Relaxed surfaces of Al2MnB (Pmmm)

Miller indices refer to the conventional cell with roughly a = 2.8 Å, b = 2.9 Å, c = 23.3 Å. A slab's termination, or an adsorbate's site, needn't be the most stable one. Unless it was free, the lattice is the bulk crystal's, which may come from another functional.

A (001) slab (16 Al, 8 B and 8 Mn atoms), relaxed in r2SCAN with the first 20 atoms held:
32
Lattice="2.9134 0 0 0 5.7096 0 0 0 35.4445" pbc="T T F"
Al 1.457 0 13.078
Al 1.457 2.855 13.078
Mn 0 1.427 14.72
Mn 0 4.282 14.72
B 1.457 0 15.439
B 1.457 2.855 15.439
B 0 0 16.385
B 0 2.855 16.385
Mn 1.457 1.427 17.085
Mn 1.457 4.282 17.085
Al 0 0 18.707
Al 0 2.855 18.707
Mn 1.457 1.427 20.328
Mn 1.457 4.282 20.328
B 0 0 21.029
B 0 2.855 21.029
B 1.457 0 21.974
B 1.457 2.855 21.974
Mn 0 1.427 22.693
Mn 0 4.282 22.693
Al 0 1.427 7.032
Al 0 4.282 7.032
Al 1.457 0 9.041
Al 1.457 2.855 9.041
Al 0 1.427 11.062
Al 0 4.282 11.062
Al 1.457 0 24.33
Al 1.457 2.855 24.33
Al 0 1.427 26.312
Al 0 4.282 26.312
Al 1.457 0 28.303
Al 1.457 2.855 28.303

A (001) slab (16 Al, 8 B and 8 Mn atoms), relaxed in r2SCAN with the first 20 atoms held:
32
Lattice="2.9134 0 0 0 5.7096 0 0 0 35.4316" pbc="T T F"
Al 0 1.427 13.059
Al 0 4.282 13.059
Al 1.457 0 15.047
Al 1.457 2.855 15.047
Mn 0 1.427 16.689
Mn 0 4.282 16.689
B 1.457 0 17.407
B 1.457 2.855 17.407
B 0 0 18.353
B 0 2.855 18.353
Mn 1.457 1.427 19.053
Mn 1.457 4.282 19.053
Al 0 0 20.675
Al 0 2.855 20.675
Mn 1.457 1.427 22.297
Mn 1.457 4.282 22.297
B 0 0 22.997
B 0 2.855 22.997
B 1.457 0 23.943
B 1.457 2.855 23.943
Al 1.457 0 7.101
Al 1.457 2.855 7.101
Al 0 1.427 9.079
Al 0 4.282 9.079
Al 1.457 0 11.062
Al 1.457 2.855 11.062
Mn 0 1.427 24.648
Mn 0 4.282 24.648
Al 1.457 0 26.295
Al 1.457 2.855 26.295
Al 0 1.427 28.276
Al 0 4.282 28.276
